Relaxed surfaces of NdRhSn2 (Cmcm)

Miller indices refer to the conventional cell with roughly a = 4.5 Å, b = 11.1 Å, c = 7.5 Å. A slab's termination, or an adsorbate's site, needn't be the most stable one. Unless it was free, the lattice is the bulk crystal's, which may come from another functional.

A (010) slab (4 Nd, 4 Rh and 8 Sn atoms), relaxed in RPBE:
16
Lattice="4.5267 0 0 0 7.4204 0 0 0 25.2615" pbc="T T F"
Nd 0 5.565 8.042
Sn 2.263 0.354 8.539
Sn 2.263 3.356 8.539
Rh 0 1.855 9.344
Rh 2.263 5.565 10.43
Sn 0 4.043 11.02
Sn 0 7.087 11.02
Nd 2.263 1.855 11.781
Nd 2.263 5.565 13.48
Sn 0 0.333 14.242
Sn 0 3.377 14.242
Rh 2.263 1.855 14.832
Rh 0 5.565 15.917
Sn 2.263 4.065 16.722
Sn 2.263 7.066 16.722
Nd 0 1.855 17.22

A (010) slab with H added as an adsorbate (1 H, 8 Nd, 8 Rh and 16 Sn atoms), relaxed in RPBE with the first 18 atoms held:
33
Lattice="4.5267 7.4204 0 -4.5267 7.4204 0 0 0 25.2615" pbc="T T F"
Nd 0 5.565 6.792
Nd 0 12.986 6.792
Sn -2.263 7.775 7.289
Sn 2.263 7.775 7.289
Sn -2.263 10.776 7.289
Sn 2.263 10.776 7.289
Rh 0 1.855 8.094
Rh 0 9.276 8.094
Rh -2.263 5.565 9.18
Rh 2.263 5.565 9.18
Sn 0 4.043 9.77
Sn 0 7.087 9.77
Sn 0 11.464 9.77
Sn 0 14.508 9.77
Nd -2.263 9.276 10.531
Nd 2.263 9.276 10.531
Nd -2.263 5.565 12.23
Nd 2.263 5.565 12.23
Sn 0.002 0.338 13.05
Sn 0.002 3.372 13.05
Sn -0.002 7.758 13.05
Sn -0.002 10.793 13.05
Rh -2.263 9.276 13.526
Rh 2.263 9.276 13.669
Rh 0 5.565 14.699
Rh 0 12.986 14.699
Sn -2.263 4.172 15.397
Sn 2.263 6.959 15.397
Sn 2.263 3.925 15.477
Sn -2.263 7.206 15.477
Nd -0.252 1.855 16.179
Nd 0.252 9.276 16.179
H 2.263 9.276 17.356

A (010) slab with H added as an adsorbate (1 H, 8 Nd, 8 Rh and 16 Sn atoms), relaxed in RPBE with the first 18 atoms held:
33
Lattice="4.5267 7.4204 0 -4.5267 7.4204 0 0 0 25.2615" pbc="T T F"
Nd 0 5.565 6.792
Nd 0 12.986 6.792
Sn -2.263 7.775 7.289
Sn 2.263 7.775 7.289
Sn -2.263 10.776 7.289
Sn 2.263 10.776 7.289
Rh 0 1.855 8.094
Rh 0 9.276 8.094
Rh -2.263 5.565 9.18
Rh 2.263 5.565 9.18
Sn 0 4.043 9.77
Sn 0 7.087 9.77
Sn 0 11.464 9.77
Sn 0 14.508 9.77
Nd -2.263 9.276 10.531
Nd 2.263 9.276 10.531
Nd -2.263 5.565 12.23
Nd 2.263 5.565 12.23
Sn 0 3.365 13.012
Sn 0 7.761 13.015
Sn 0 0.267 13.103
Sn 0 10.854 13.094
Rh -2.264 9.273 13.579
Rh 2.264 9.273 13.579
Rh 0 5.567 14.692
Rh 0 12.964 15.037
Sn -2.197 4.033 15.498
Sn 2.197 4.033 15.498
Sn -2.207 7.096 15.504
Sn 2.207 7.096 15.504
Nd 0 1.812 16.043
Nd 0 9.325 16.036
H 0 12.881 16.62

A (010) slab with CH3 added as an adsorbate (1 C, 3 H, 8 Nd, 8 Rh and 16 Sn atoms), relaxed in RPBE with the first 18 atoms held:
36
Lattice="4.5267 7.4204 0 -4.5267 7.4204 0 0 0 25.2615" pbc="T T F"
Nd 0 5.565 6.792
Nd 0 12.986 6.792
Sn -2.263 7.775 7.289
Sn 2.263 7.775 7.289
Sn -2.263 10.776 7.289
Sn 2.263 10.776 7.289
Rh 0 1.855 8.094
Rh 0 9.276 8.094
Rh -2.263 5.565 9.18
Rh 2.263 5.565 9.18
Sn 0 4.043 9.77
Sn 0 7.087 9.77
Sn 0 11.464 9.77
Sn 0 14.508 9.77
Nd -2.263 9.276 10.531
Nd 2.263 9.276 10.531
Nd -2.263 5.565 12.23
Nd 2.263 5.565 12.23
Sn 0.008 0.338 13.07
Sn 0.008 3.372 13.07
Sn -0.007 7.76 13.072
Sn -0.007 10.791 13.072
Rh -2.263 9.276 13.544
Rh 2.267 9.276 13.646
Rh -0.005 5.566 14.713
Rh -0.005 12.985 14.713
Sn -2.268 4.185 15.371
Sn 2.258 6.945 15.371
Sn 2.255 3.901 15.509
Sn -2.271 7.23 15.509
Nd -0.309 1.855 16.229
Nd 0.295 9.276 16.262
C 2.132 9.276 18.193
H 1.617 8.38 18.601
H 1.617 10.171 18.601
H 3.098 9.276 18.744

A (010) slab with CH3 added as an adsorbate (1 C, 3 H, 8 Nd, 8 Rh and 16 Sn atoms), relaxed in RPBE with the first 18 atoms held:
36
Lattice="4.5267 7.4204 0 -4.5267 7.4204 0 0 0 25.2615" pbc="T T F"
Nd 0 5.565 6.792
Nd 0 12.986 6.792
Sn -2.263 7.775 7.289
Sn 2.263 7.775 7.289
Sn -2.263 10.776 7.289
Sn 2.263 10.776 7.289
Rh 0 1.855 8.094
Rh 0 9.276 8.094
Rh -2.263 5.565 9.18
Rh 2.263 5.565 9.18
Sn 0 4.043 9.77
Sn 0 7.087 9.77
Sn 0 11.464 9.77
Sn 0 14.508 9.77
Nd -2.263 9.276 10.531
Nd 2.263 9.276 10.531
Nd -2.263 5.565 12.23
Nd 2.263 5.565 12.23
Sn 0 7.746 12.965
Sn 0 10.803 12.965
Sn 0 0.353 13.073
Sn 0 3.353 13.071
Rh -2.231 9.274 13.537
Rh 2.232 9.274 13.536
Rh 0 5.59 14.648
Rh 0 12.957 14.649
Sn -2.247 4.055 15.431
Sn 2.247 4.055 15.431
Sn -2.279 7.07 15.433
Sn 2.278 7.07 15.433
Nd 0 9.273 15.93
Nd 0 1.849 16.4
C 0.002 1.777 18.86
H -0.016 0.734 19.232
H -0.875 2.29 19.297
H 0.898 2.258 19.295

A (010) slab (8 Nd, 8 Rh and 16 Sn atoms), relaxed in RPBE with the first 18 atoms held:
32
Lattice="4.5267 7.4204 0 -4.5267 7.4204 0 0 0 25.2615" pbc="T T F"
Nd 0 5.565 6.792
Nd 0 12.986 6.792
Sn -2.263 7.775 7.289
Sn 2.263 7.775 7.289
Sn -2.263 10.776 7.289
Sn 2.263 10.776 7.289
Rh 0 1.855 8.094
Rh 0 9.276 8.094
Rh -2.263 5.565 9.18
Rh 2.263 5.565 9.18
Sn 0 4.043 9.77
Sn 0 7.087 9.77
Sn 0 11.464 9.77
Sn 0 14.508 9.77
Nd -2.263 9.276 10.531
Nd 2.263 9.276 10.531
Nd -2.263 5.565 12.23
Nd 2.263 5.565 12.23
Sn 0 0.328 13.007
Sn 0 3.382 13.007
Sn 0 7.748 13.008
Sn 0 10.803 13.008
Rh -2.263 9.276 13.574
Rh 2.263 9.276 13.574
Rh -0.001 5.565 14.695
Rh -0.001 12.986 14.695
Sn -2.264 4.059 15.478
Sn 2.263 4.057 15.478
Sn -2.264 7.074 15.478
Sn 2.263 7.072 15.478
Nd -0.002 1.855 15.987
Nd 0.001 9.276 15.987
